Relaxed structures from a DFT study of these cases:
- the reaction O-H* + RuCpEt(CO)2 → O-Ru(C5H5)(CO)2* + C2H6 (RuCpEt(CO)2 = dicarbonyl(cyclopentadienyl)(ethyl)ruthenium) on methylated amorphous SiO2 (a model of SiOCH), with 2.8 Si-CH3 and 1.4 OH per nm²
- the reaction RuCpEt(CO)2 → Ru(C5H5)Et(CO)* + CO (RuCpEt(CO)2 = dicarbonyl(cyclopentadienyl)(ethyl)ruthenium) on methylated amorphous SiO2 (a model of SiOCH), with 2.8 Si-CH3 and 1.4 OH per nm²
- the reaction O-H* + RuCpEt(CO)2 → O-RuEt(CO)2* + CpH (RuCpEt(CO)2 = dicarbonyl(cyclopentadienyl)(ethyl)ruthenium) on methylated amorphous SiO2 (a model of SiOCH), with 2.8 Si-CH3 and 1.4 OH per nm²
- dicarbonyl(cyclopentadienyl)(ethyl)ruthenium adsorbed on methylated amorphous SiO2 (a model of SiOCH), with 2.8 Si-CH3 and 1.4 OH per nm²

They can include metastable forms and reference structures, such as a clean host or a free molecule. Learned potentials proposed many of the starting structures, and made any amorphous part.

A slab (C13H30O58RuSi29), relaxed in r2SCAN+rVV10 with the first 34 atoms held:
131
Lattice="12.0481 0 0 -0.1842 12.0409 0 0 0 32.5" pbc="T T F"
H 6.495 8.504 6
H 1.397 2.37 6.221
H 5.891 4.253 6.189
H 11.44 11.547 6.236
O 0.269 11.59 6.618
O 0.771 2.226 6.933
O 8.161 3.645 7.092
H 10.634 4.226 7.212
Si 6.606 3.958 7.436
Si 6.571 8.685 7.449
Si 0.771 0.764 7.654
O 7.192 10.182 7.744
H 2.94 4.14 7.884
Si 9.444 3.98 8.027
O 5.941 2.668 8.148
O 7.549 7.546 8.092
O 5.076 8.57 8.086
O 2.237 0.405 8.21
O 6.488 5.182 8.481
O 9.145 0.083 8.704
O 11.695 0.874 8.784
O 9.067 5.368 8.81
O 3.884 10.753 8.875
O 9.703 2.679 8.951
Si 7.654 6.183 8.968
Si 7.948 10.878 9
Si 3.326 0.06 9.346
Si 10.2 1.178 9.301
Si 4.285 9.267 9.312
O 8.806 9.659 9.647
O 2.968 8.441 9.835
O 6.863 11.426 10.101
O 5.329 9.28 10.562
O 2.308 11.819 10.685
Si 3.019 4.303 9.332
O 3.017 5.897 9.473
O 4.473 1.165 9.665
Si 5.37 2.515 9.671
O 4.385 3.745 9.991
O 1.806 3.607 10.159
O 7.297 6.473 10.511
Si 2.849 7.025 10.588
O 6.541 2.634 10.811
O 10.33 1.084 10.903
Si 9.206 9.477 11.21
O 1.412 6.779 11.302
O 10.69 10.018 11.463
O 11.734 3.255 11.552
O 4.133 7.04 11.592
Si 1.305 3.319 11.673
O 9.015 7.966 11.72
Si 7.1 11.467 11.714
Si 10.478 2.321 11.936
O 9.054 3.149 11.884
Si 7.663 7.097 11.948
Si 4.965 8.41 11.924
O 7.94 0.849 12.048
Si 7.585 2.413 12.037
Si 2.013 0.297 12.132
O 8.191 10.358 12.096
O 1.98 1.933 12.221
O 0.321 11.837 12.323
O 6.408 7.981 12.518
O 1.689 4.568 12.666
O 5.875 11.269 12.749
Si 1.161 6.12 12.773
Si 11.456 10.591 12.761
O 3.974 9.263 12.87
O 7.966 5.953 13.02
O 0.318 9.35 13.242
O 2.742 11.63 13.267
O 10.787 1.789 13.419
O 11.703 6.114 13.38
O 7.076 2.746 13.541
H 9.235 3.928 13.707
O 1.934 7.172 13.754
O 10.437 11.211 13.877
Si 3.355 10.289 13.965
Si 1.143 8.487 14.343
Si 5.975 11.241 14.414
Si 10.324 0.664 14.492
O 9.187 4.306 14.596
Si 8.482 5.783 14.559
H 3.947 2.276 14.72
H 7.029 9.095 14.748
H 8.274 10.337 14.707
O 8.775 0.961 14.791
O 6.236 0.724 14.94
Si 7.406 1.849 14.905
Si 11.257 6.528 14.933
O 9.669 6.863 14.895
O 2.258 9.518 14.887
O 4.534 10.726 14.953
H 1.437 3.193 15.085
C 7.271 10.113 15.058
H 6.242 5.396 15.446
O 0.032 7.896 15.358
C 3.341 2.136 15.602
C 7.092 6.016 15.731
H 6.761 7.057 15.711
C 2.008 2.618 15.797
H -0.001 0.686 15.941
O 11.101 0.848 15.896
H 11.334 4.247 15.862
C 11.708 5.229 16.15
O 3.684 6.349 16.24
H 7.262 10.147 16.15
H 0.744 5.186 16.27
C 7.329 2.756 16.489
H 6.439 3.383 16.543
H 8.211 3.365 16.67
C 3.561 5.291 16.681
C 3.715 1.426 16.765
H 7.369 5.776 16.759
H 4.663 0.936 16.918
C 1.567 2.193 17.078
H 11.285 5.484 17.126
H 7.253 2.012 17.286
Ru 3.329 3.602 17.402
H 0.608 2.419 17.519
C 2.623 1.457 17.687
C 4.767 3.877 18.524
H 1.205 4.802 18.487
H 2.595 0.982 18.655
C 2.165 4.565 18.948
O 5.66 4.048 19.233
H 2.631 5.513 19.222
H 1.439 2.777 19.963
C 1.97 3.705 20.183
H 2.92 3.435 20.65
H 1.38 4.242 20.935

A slab (C13H30O58RuSi29), relaxed in r2SCAN+rVV10 with the first 34 atoms held:
131
Lattice="12.0481 0 0 -0.1842 12.0409 0 0 0 32.5" pbc="T T F"
H 6.495 8.504 6
H 1.397 2.37 6.221
H 5.891 4.253 6.189
H 11.44 11.547 6.236
O 0.269 11.59 6.618
O 0.771 2.226 6.933
O 8.161 3.645 7.092
H 10.634 4.226 7.212
Si 6.606 3.958 7.436
Si 6.571 8.685 7.449
Si 0.771 0.764 7.654
O 7.192 10.182 7.744
H 2.94 4.14 7.884
Si 9.444 3.98 8.027
O 5.941 2.668 8.148
O 7.549 7.546 8.092
O 5.076 8.57 8.086
O 2.237 0.405 8.21
O 6.488 5.182 8.481
O 9.145 0.083 8.704
O 11.695 0.874 8.784
O 9.067 5.368 8.81
O 3.884 10.753 8.875
O 9.703 2.679 8.951
Si 7.654 6.183 8.968
Si 7.948 10.878 9
Si 3.326 0.06 9.346
Si 10.2 1.178 9.301
Si 4.285 9.267 9.312
O 8.806 9.659 9.647
O 2.968 8.441 9.835
O 6.863 11.426 10.101
O 5.329 9.28 10.562
O 2.308 11.819 10.685
Si 3.01 4.301 9.333
O 3.012 5.896 9.473
O 4.476 1.163 9.664
Si 5.367 2.517 9.671
O 4.377 3.742 9.991
O 1.792 3.614 10.159
O 7.3 6.472 10.512
Si 2.853 7.026 10.587
O 6.539 2.645 10.811
O 10.329 1.084 10.904
Si 9.212 9.478 11.207
O 1.418 6.79 11.308
O 10.703 10.005 11.442
O 11.731 3.247 11.577
O 4.14 7.036 11.587
Si 1.303 3.317 11.677
O 9.017 7.968 11.721
Si 7.101 11.466 11.715
O 9.054 3.145 11.901
Si 7.668 7.098 11.948
Si 4.969 8.408 11.921
O 7.935 0.852 12.038
Si 10.475 2.309 11.952
Si 7.58 2.415 12.039
Si 2.016 0.298 12.133
O 8.199 10.363 12.093
O 1.982 1.932 12.209
O 0.325 11.834 12.323
O 6.411 7.98 12.519
O 1.686 4.571 12.665
Si 11.469 10.577 12.742
Si 1.16 6.122 12.771
O 5.883 11.271 12.759
O 3.976 9.255 12.87
O 7.974 5.957 13.022
O 0.339 9.338 13.217
O 2.751 11.624 13.257
O 10.778 1.761 13.434
O 11.696 6.137 13.36
O 7.068 2.744 13.544
H 9.207 3.92 13.718
O 1.94 7.155 13.773
O 10.425 11.172 13.845
Si 3.358 10.288 13.961
Si 1.146 8.485 14.337
Si 5.971 11.249 14.426
Si 10.3 0.607 14.475
O 9.169 4.301 14.607
Si 8.486 5.788 14.561
H 8.271 10.331 14.714
O 8.747 0.925 14.752
H 7.015 9.104 14.751
Si 7.397 1.837 14.899
Si 11.269 6.53 14.925
O 9.677 6.852 14.911
O 2.264 9.511 14.884
O 6.217 0.73 14.963
H 1.011 2.297 14.952
O 4.535 10.712 14.956
C 7.266 10.118 15.067
H 3.03 4.03 15.32
H 6.221 5.465 15.443
O 0.029 7.907 15.35
C 1.909 2.119 15.522
C 2.966 3.032 15.726
C 7.089 6.063 15.723
H 6.794 7.114 15.685
O 11.146 0.658 15.846
H 11.367 4.242 15.815
H 0.811 5.139 16.137
C 11.771 5.213 16.097
C 2.223 0.908 16.225
H 7.26 10.146 16.159
H 1.609 0.022 16.258
C 7.46 2.742 16.497
H 6.793 3.598 16.538
H 10.864 1.244 16.556
C 3.941 2.397 16.564
H 8.469 3.098 16.698
C 3.485 1.084 16.842
H 7.36 5.838 16.756
H 4.866 2.83 16.903
H 11.432 5.447 17.11
H 7.173 2.044 17.288
H 3.993 0.353 17.45
Ru 2.014 2.588 17.762
C 0.223 2.482 18.143
O 11.12 2.398 18.27
C 2.127 4.247 18.576
O 2.193 5.296 19.049
H 4.663 1.69 19.405
H 2.345 0.631 19.525
C 2.495 1.704 19.667
C 3.91 2.003 20.132
H 4.059 3.069 20.314
H 1.778 2.031 20.419
H 4.129 1.479 21.07

A slab (C13H30O58RuSi29), relaxed in r2SCAN+rVV10 with the first 34 atoms held:
131
Lattice="12.0481 0 0 -0.1842 12.0409 0 0 0 32.5" pbc="T T F"
H 6.495 8.504 6
H 1.397 2.37 6.221
H 5.891 4.253 6.189
H 11.44 11.547 6.236
O 0.269 11.59 6.618
O 0.771 2.226 6.933
O 8.161 3.645 7.092
H 10.634 4.226 7.212
Si 6.606 3.958 7.436
Si 6.571 8.685 7.449
Si 0.771 0.764 7.654
O 7.192 10.182 7.744
H 2.94 4.14 7.884
Si 9.444 3.98 8.027
O 5.941 2.668 8.148
O 7.549 7.546 8.092
O 5.076 8.57 8.086
O 2.237 0.405 8.21
O 6.488 5.182 8.481
O 9.145 0.083 8.704
O 11.695 0.874 8.784
O 9.067 5.368 8.81
O 3.884 10.753 8.875
O 9.703 2.679 8.951
Si 7.654 6.183 8.968
Si 7.948 10.878 9
Si 3.326 0.06 9.346
Si 10.2 1.178 9.301
Si 4.285 9.267 9.312
O 8.806 9.659 9.647
O 2.968 8.441 9.835
O 6.863 11.426 10.101
O 5.329 9.28 10.562
O 2.308 11.819 10.685
Si 3.013 4.298 9.333
O 3.007 5.892 9.473
O 4.473 1.164 9.664
Si 5.367 2.516 9.67
O 4.383 3.746 9.99
O 1.803 3.594 10.156
O 7.301 6.466 10.514
Si 2.849 7.025 10.584
O 6.539 2.634 10.807
O 10.328 1.087 10.904
Si 9.206 9.476 11.21
O 1.411 6.794 11.299
O 10.693 10.007 11.464
O 11.729 3.256 11.553
O 4.137 7.033 11.585
Si 1.3 3.316 11.673
O 9.014 7.965 11.721
Si 7.1 11.466 11.713
Si 10.472 2.324 11.938
O 9.047 3.152 11.884
Si 4.965 8.406 11.919
Si 7.58 2.413 12.034
Si 7.666 7.094 11.952
Si 2.003 0.292 12.131
O 7.936 0.849 12.05
O 8.192 10.358 12.095
O 1.965 1.927 12.225
O 0.312 11.829 12.325
O 6.406 7.974 12.518
O 1.687 4.573 12.65
O 5.875 11.264 12.746
Si 1.159 6.122 12.762
Si 11.447 10.585 12.767
O 3.966 9.258 12.856
O 7.98 5.96 13.033
O 0.303 9.348 13.268
O 2.73 11.625 13.269
O 10.775 1.798 13.425
O 11.693 6.13 13.351
O 7.066 2.751 13.535
H 9.211 3.905 13.73
O 1.932 7.162 13.758
O 10.405 11.203 13.867
Si 3.35 10.283 13.956
Si 1.139 8.477 14.354
Si 5.971 11.24 14.413
Si 10.319 0.66 14.482
O 9.154 4.281 14.619
Si 8.487 5.775 14.572
H 7.044 9.107 14.73
H 8.277 10.359 14.736
O 8.77 0.98 14.793
O 6.223 0.727 14.931
Si 7.391 1.851 14.896
Si 11.285 6.495 14.926
O 9.694 6.819 14.935
O 2.272 9.495 14.884
O 4.532 10.714 14.938
C 7.269 10.121 15.064
H 1.637 1.821 15.212
O 0.043 7.867 15.371
H 6.22 5.471 15.455
H 4.292 2.02 15.558
H 11.41 4.184 15.748
C 7.097 6.054 15.739
H 6.816 7.109 15.721
O 11.199 0.832 15.827
C 2.141 2.156 16.105
H 0.855 5.084 16.071
C 11.812 5.148 16.057
H 11.54 0.031 16.24
H 7.229 10.14 16.156
C 3.536 2.276 16.285
C 7.29 2.758 16.487
H 6.449 3.45 16.503
H 8.201 3.309 16.708
H 7.369 5.805 16.765
H 11.485 5.351 17.08
O 0.53 10.658 17.122
H 7.128 2.011 17.268
C 1.494 2.544 17.326
C 1.371 11.409 17.398
H 0.43 2.564 17.491
C 3.768 2.748 17.622
Ru 2.758 0.703 17.763
O 4.93 10.886 17.944
C 4.015 11.578 17.86
H 4.727 2.951 18.07
C 2.506 2.927 18.243
H 2.346 3.254 19.258
C 2.465 0.341 19.867
H 0.147 11.969 19.873
H 0.716 1.626 20.11
H 2.566 11.359 20.113
C 1.046 0.61 20.337
H 3.178 1 20.37
H 0.963 0.478 21.423

A slab (C13H30O58RuSi29), relaxed in r2SCAN+rVV10 with the first 34 atoms held:
131
Lattice="12.0481 0 0 -0.1842 12.0409 0 0 0 32.5" pbc="T T F"
H 6.495 8.504 6
H 1.397 2.37 6.221
H 5.891 4.253 6.189
H 11.44 11.547 6.236
O 0.269 11.59 6.618
O 0.771 2.226 6.933
O 8.161 3.645 7.092
H 10.634 4.226 7.212
Si 6.606 3.958 7.436
Si 6.571 8.685 7.449
Si 0.771 0.764 7.654
O 7.192 10.182 7.744
H 2.94 4.14 7.884
Si 9.444 3.98 8.027
O 5.941 2.668 8.148
O 7.549 7.546 8.092
O 5.076 8.57 8.086
O 2.237 0.405 8.21
O 6.488 5.182 8.481
O 9.145 0.083 8.704
O 11.695 0.874 8.784
O 9.067 5.368 8.81
O 3.884 10.753 8.875
O 9.703 2.679 8.951
Si 7.654 6.183 8.968
Si 7.948 10.878 9
Si 3.326 0.06 9.346
Si 10.2 1.178 9.301
Si 4.285 9.267 9.312
O 8.806 9.659 9.647
O 2.968 8.441 9.835
O 6.863 11.426 10.101
O 5.329 9.28 10.562
O 2.308 11.819 10.685
Si 3.012 4.298 9.332
O 3.004 5.893 9.469
O 4.472 1.165 9.664
Si 5.367 2.517 9.67
O 4.382 3.747 9.989
O 1.803 3.596 10.157
O 7.307 6.466 10.515
Si 2.849 7.023 10.582
O 6.537 2.637 10.808
O 10.325 1.084 10.903
Si 9.203 9.485 11.213
O 1.411 6.793 11.299
O 10.682 10.032 11.48
O 11.732 3.251 11.553
O 4.139 7.029 11.58
Si 1.302 3.314 11.675
O 9.02 7.971 11.72
Si 7.09 11.467 11.715
Si 10.47 2.324 11.935
O 9.046 3.151 11.876
Si 4.972 8.398 11.916
Si 7.577 2.418 12.037
Si 7.677 7.093 11.952
Si 2.007 0.295 12.131
O 7.923 0.851 12.055
O 8.181 10.359 12.097
O 1.978 1.929 12.224
O 0.318 11.837 12.334
O 6.411 7.966 12.516
O 1.69 4.574 12.652
O 5.862 11.258 12.744
Si 1.16 6.121 12.761
Si 11.439 10.606 12.785
O 3.975 9.24 12.868
O 8 5.962 13.031
O 0.291 9.356 13.274
O 2.738 11.614 13.259
O 10.766 1.799 13.42
O 11.7 6.129 13.363
O 7.068 2.769 13.536
H 9.222 3.895 13.722
O 1.935 7.169 13.752
O 10.427 11.235 13.899
Si 3.357 10.273 13.952
Si 1.134 8.479 14.347
Si 5.965 11.249 14.414
Si 10.299 0.691 14.508
O 9.194 4.284 14.606
Si 8.503 5.766 14.571
H 7.036 9.115 14.719
H 8.27 10.367 14.707
O 8.743 0.978 14.793
O 6.195 0.743 14.905
Si 7.369 1.862 14.902
Si 11.292 6.489 14.94
O 2.262 9.504 14.884
O 4.523 10.722 14.949
O 9.702 6.815 14.952
C 7.268 10.128 15.052
H 3.637 1.302 15.16
H 6.246 5.405 15.433
O 0.052 7.866 15.379
C 7.098 6.021 15.724
H 6.786 7.067 15.686
H 11.435 4.179 15.793
O 11.06 0.904 15.912
H 12.017 0.823 15.977
C 2.976 1.514 15.986
H 0.876 5.099 16.082
C 11.832 5.152 16.08
H 7.249 10.15 16.143
H 3.246 3.699 16.292
C 7.281 2.755 16.497
H 1.926 11.536 16.473
C 2.777 2.774 16.591
H 6.344 3.301 16.612
H 8.118 3.43 16.649
C 2.17 0.552 16.686
H 7.358 5.791 16.758
H 11.514 5.37 17.102
H 7.309 1.99 17.277
C 1.475 1.247 17.718
C 1.851 2.611 17.673
O 5.897 11.582 17.891
C 5.17 0.241 17.986
Ru 3.719 1.366 18.154
H 1.483 3.392 18.32
H 0.798 0.804 18.432
C 4.767 2.543 19.116
H 1.81 10.839 19.137
H 3.481 10.337 19.342
O 5.425 3.292 19.693
C 2.682 10.933 19.788
C 3.288 0.336 19.995
H 2.491 0.917 20.465
H 4.151 0.38 20.66
H 2.422 10.464 20.744

A slab (C13H30O58RuSi29), relaxed in r2SCAN+rVV10 with the first 34 atoms held:
131
Lattice="12.0481 0 0 -0.1842 12.0409 0 0 0 32.5" pbc="T T F"
H 6.495 8.504 6
H 1.397 2.37 6.221
H 5.891 4.253 6.189
H 11.44 11.547 6.236
O 0.269 11.59 6.618
O 0.771 2.226 6.933
O 8.161 3.645 7.092
H 10.634 4.226 7.212
Si 6.606 3.958 7.436
Si 6.571 8.685 7.449
Si 0.771 0.764 7.654
O 7.192 10.182 7.744
H 2.94 4.14 7.884
Si 9.444 3.98 8.027
O 5.941 2.668 8.148
O 7.549 7.546 8.092
O 5.076 8.57 8.086
O 2.237 0.405 8.21
O 6.488 5.182 8.481
O 9.145 0.083 8.704
O 11.695 0.874 8.784
O 9.067 5.368 8.81
O 3.884 10.753 8.875
O 9.703 2.679 8.951
Si 7.654 6.183 8.968
Si 7.948 10.878 9
Si 3.326 0.06 9.346
Si 10.2 1.178 9.301
Si 4.285 9.267 9.312
O 8.806 9.659 9.647
O 2.968 8.441 9.835
O 6.863 11.426 10.101
O 5.329 9.28 10.562
O 2.308 11.819 10.685
Si 3.013 4.298 9.333
O 3.009 5.892 9.473
O 4.473 1.164 9.664
Si 5.368 2.516 9.671
O 4.382 3.744 9.99
O 1.801 3.598 10.156
O 7.302 6.468 10.514
Si 2.85 7.025 10.584
O 6.538 2.634 10.81
O 10.324 1.082 10.904
Si 9.202 9.48 11.211
O 1.41 6.794 11.297
O 10.685 10.022 11.465
O 11.728 3.248 11.553
O 4.136 7.034 11.585
Si 1.298 3.316 11.672
O 9.015 7.968 11.722
Si 7.093 11.466 11.715
Si 10.469 2.319 11.939
O 9.048 3.15 11.88
Si 4.967 8.405 11.918
Si 7.58 2.415 12.037
Si 7.668 7.094 11.951
Si 2.005 0.297 12.129
O 7.928 0.849 12.058
O 8.187 10.359 12.097
O 1.973 1.931 12.222
O 0.312 11.84 12.323
O 6.407 7.973 12.519
O 1.678 4.573 12.651
O 5.867 11.259 12.746
Si 1.152 6.121 12.758
Si 11.45 10.593 12.764
O 3.969 9.258 12.856
O 7.982 5.958 13.03
O 0.314 9.353 13.241
O 11.686 6.142 13.346
O 2.727 11.628 13.269
O 10.768 1.791 13.425
O 7.078 2.762 13.54
H 9.214 3.906 13.748
O 1.93 7.158 13.755
O 10.429 11.205 13.888
Si 3.353 10.285 13.951
Si 1.14 8.479 14.333
Si 5.964 11.249 14.416
Si 10.321 0.662 14.499
O 9.158 4.294 14.632
Si 8.483 5.783 14.572
H 7.034 9.116 14.745
H 8.269 10.365 14.725
O 8.774 0.983 14.809
O 6.215 0.742 14.91
Si 7.392 1.856 14.902
Si 11.275 6.516 14.92
O 9.684 6.837 14.928
O 2.269 9.496 14.87
O 4.524 10.723 14.944
C 7.265 10.133 15.067
H 1.644 1.667 15.263
H 4.22 2.357 15.426
H 6.205 5.501 15.43
O 0.032 7.895 15.355
C 7.088 6.066 15.733
H 6.824 7.125 15.729
H 11.425 4.212 15.755
O 11.174 0.853 15.859
C 2.102 2.205 16.077
H 0.854 5.135 16.081
C 11.811 5.183 16.06
H 11.766 0.159 16.166
C 3.462 2.582 16.161
H 7.237 10.166 16.158
H 1.518 11.431 16.353
C 7.279 2.762 16.49
H 6.459 3.479 16.481
H 8.199 3.288 16.733
H 7.346 5.795 16.757
H 11.476 5.386 17.08
H 7.071 2.024 17.268
C 1.44 2.646 17.263
C 3.654 3.285 17.392
C 1.558 11.473 17.447
H 0.392 2.519 17.482
H 2.924 9.799 17.607
H 1.225 9.347 17.709
C 4.529 0.084 17.814
H 4.578 3.709 17.753
O 5.338 11.539 17.792
H 0.571 11.754 17.832
Ru 2.998 1.125 17.891
C 1.954 10.115 17.994
C 2.405 3.321 18.063
H 2.221 3.774 19.026
H 2.014 10.121 19.084
C 2.807 0.704 19.677
O 2.684 0.479 20.8

A slab (C13H30O58RuSi29), relaxed in r2SCAN+rVV10 with the first 34 atoms held:
131
Lattice="12.0481 0 0 -0.1842 12.0409 0 0 0 32.5" pbc="T T F"
H 6.495 8.504 6
H 1.397 2.37 6.221
H 5.891 4.253 6.189
H 11.44 11.547 6.236
O 0.269 11.59 6.618
O 0.771 2.226 6.933
O 8.161 3.645 7.092
H 10.634 4.226 7.212
Si 6.606 3.958 7.436
Si 6.571 8.685 7.449
Si 0.771 0.764 7.654
O 7.192 10.182 7.744
H 2.94 4.14 7.884
Si 9.444 3.98 8.027
O 5.941 2.668 8.148
O 7.549 7.546 8.092
O 5.076 8.57 8.086
O 2.237 0.405 8.21
O 6.488 5.182 8.481
O 9.145 0.083 8.704
O 11.695 0.874 8.784
O 9.067 5.368 8.81
O 3.884 10.753 8.875
O 9.703 2.679 8.951
Si 7.654 6.183 8.968
Si 7.948 10.878 9
Si 3.326 0.06 9.346
Si 10.2 1.178 9.301
Si 4.285 9.267 9.312
O 8.806 9.659 9.647
O 2.968 8.441 9.835
O 6.863 11.426 10.101
O 5.329 9.28 10.562
O 2.308 11.819 10.685
Si 3.013 4.298 9.332
O 3.012 5.892 9.469
O 4.474 1.164 9.664
Si 5.367 2.516 9.669
O 4.381 3.744 9.991
O 1.802 3.598 10.157
O 7.308 6.466 10.516
Si 2.853 7.023 10.582
O 6.542 2.637 10.802
O 10.324 1.083 10.904
Si 9.209 9.482 11.21
O 1.414 6.788 11.295
O 10.694 10.019 11.462
O 11.733 3.247 11.56
O 4.14 7.033 11.582
Si 1.304 3.312 11.674
O 9.021 7.97 11.721
Si 7.095 11.466 11.715
Si 10.473 2.317 11.941
O 9.049 3.147 11.886
Si 4.971 8.403 11.921
Si 7.577 2.417 12.033
Si 7.676 7.094 11.952
Si 2.012 0.291 12.134
O 7.925 0.852 12.057
O 8.19 10.361 12.094
O 1.976 1.927 12.224
O 0.32 11.832 12.334
O 6.413 7.97 12.518
O 1.69 4.57 12.653
O 5.87 11.261 12.747
Si 1.162 6.12 12.759
Si 11.448 10.591 12.769
O 3.98 9.246 12.875
O 8.001 5.962 13.032
O 0.298 9.347 13.265
O 2.746 11.61 13.254
O 10.77 1.785 13.426
O 11.699 6.132 13.352
O 7.056 2.77 13.53
H 9.223 3.896 13.709
O 1.937 7.164 13.75
O 10.404 11.21 13.862
Si 3.356 10.278 13.964
Si 1.14 8.476 14.346
Si 5.961 11.253 14.414
Si 10.291 0.652 14.485
O 9.188 4.273 14.6
Si 8.509 5.762 14.569
H 8.271 10.363 14.711
O 8.746 0.994 14.79
H 7.03 9.12 14.761
O 6.205 0.742 14.921
Si 7.366 1.867 14.89
Si 11.303 6.487 14.934
O 2.265 9.499 14.886
O 9.71 6.804 14.954
O 4.532 10.714 14.955
H 1.513 1.675 15.12
C 7.269 10.141 15.066
H 6.248 5.414 15.438
O 0.053 7.866 15.373
H 3.833 2.906 15.663
H 11.467 4.171 15.729
C 7.107 6.02 15.727
H 6.802 7.068 15.692
O 11.153 0.713 15.848
C 2.227 1.385 15.874
C 11.856 5.136 16.049
H 0.9 5.088 16.06
C 3.444 2.036 16.171
H 7.262 10.181 16.158
H 10.909 1.361 16.517
C 7.302 2.762 16.491
H 6.39 3.349 16.608
H 8.161 3.409 16.644
C 2.091 0.275 16.772
H 7.371 5.789 16.759
H 1.081 11.623 16.791
H 11.531 5.316 17.076
C 4.071 1.342 17.256
H 7.309 1.998 17.272
C 3.236 0.248 17.603
H 5.023 1.58 17.698
Ru 2.1 2.197 18.016
C 0.29 2.44 18.182
O 11.182 2.543 18.205
H 3.239 11.576 18.391
C 2.43 3.954 18.498
O 2.635 5.055 18.77
C 2.191 1.689 20.11
H 1.802 0.67 20.177
H 4.296 1.117 20.18
H 3.993 2.79 20.631
C 3.592 1.776 20.691
H 1.513 2.328 20.675
H 3.591 1.489 21.749

A slab (C4H20O56Si29), relaxed in r2SCAN+rVV10 with the first 34 atoms held:
109
Lattice="12.0481 0 0 -0.1842 12.0409 0 0 0 32.5" pbc="T T F"
H 6.495 8.504 6
H 1.397 2.37 6.221
H 5.891 4.253 6.189
H 11.44 11.547 6.236
O 0.269 11.59 6.618
O 0.771 2.226 6.933
O 8.161 3.645 7.092
H 10.634 4.226 7.212
Si 6.606 3.958 7.436
Si 6.571 8.685 7.449
Si 0.771 0.764 7.654
O 7.192 10.182 7.744
H 2.94 4.14 7.884
Si 9.444 3.98 8.027
O 5.941 2.668 8.148
O 7.549 7.546 8.092
O 5.076 8.57 8.086
O 2.237 0.405 8.21
O 6.488 5.182 8.481
O 9.145 0.083 8.704
O 11.695 0.874 8.784
O 9.067 5.368 8.81
O 3.884 10.753 8.875
O 9.703 2.679 8.951
Si 7.654 6.183 8.968
Si 7.948 10.878 9
Si 3.326 0.06 9.346
Si 10.2 1.178 9.301
Si 4.285 9.267 9.312
O 8.806 9.659 9.647
O 2.968 8.441 9.835
O 6.863 11.426 10.101
O 5.329 9.28 10.562
O 2.308 11.819 10.685
Si 3.014 4.297 9.332
O 3.009 5.892 9.47
O 4.473 1.164 9.663
Si 5.367 2.515 9.67
O 4.383 3.745 9.99
O 1.801 3.597 10.152
O 7.306 6.465 10.516
Si 2.849 7.024 10.582
O 6.538 2.628 10.809
O 10.324 1.084 10.903
Si 9.202 9.481 11.211
O 1.409 6.794 11.294
O 11.728 3.255 11.549
O 10.682 10.027 11.472
O 4.136 7.033 11.583
Si 1.299 3.315 11.669
O 9.018 7.969 11.72
Si 7.092 11.466 11.715
Si 10.469 2.325 11.934
O 9.043 3.151 11.877
Si 4.968 8.403 11.919
Si 7.578 2.412 12.039
Si 7.673 7.092 11.953
Si 2.008 0.296 12.131
O 7.93 0.846 12.064
O 8.182 10.355 12.097
O 1.969 1.929 12.216
O 0.318 11.832 12.333
O 6.408 7.968 12.517
O 1.688 4.574 12.644
O 5.864 11.261 12.743
Si 1.16 6.121 12.757
Si 11.44 10.598 12.775
O 3.971 9.249 12.866
O 7.999 5.964 13.035
O 0.283 9.349 13.273
O 2.736 11.621 13.264
O 10.766 1.799 13.419
O 11.7 6.128 13.36
O 7.07 2.761 13.539
H 9.211 3.892 13.738
O 1.935 7.169 13.746
O 10.42 11.227 13.888
Si 3.354 10.281 13.957
Si 1.136 8.477 14.344
Si 5.964 11.246 14.41
Si 10.313 0.684 14.503
O 9.169 4.28 14.623
Si 8.5 5.772 14.575
H 7.058 9.113 14.713
H 8.276 10.379 14.723
O 8.774 1.014 14.833
O 6.223 0.728 14.924
Si 7.375 1.866 14.909
Si 11.299 6.484 14.939
O 2.256 9.509 14.881
O 4.53 10.713 14.949
O 9.709 6.81 14.953
C 7.271 10.128 15.052
H 6.23 5.464 15.435
O 0.056 7.862 15.378
C 7.1 6.051 15.73
H 6.819 7.106 15.704
H 11.432 4.172 15.775
O 11.141 0.857 15.883
H 11.947 0.354 16.003
H 0.879 5.079 16.078
C 11.836 5.139 16.072
H 7.243 10.139 16.145
C 7.235 2.769 16.497
H 6.32 3.36 16.543
H 8.089 3.41 16.697
H 7.358 5.803 16.76
H 11.516 5.35 17.094
H 7.176 2.011 17.282
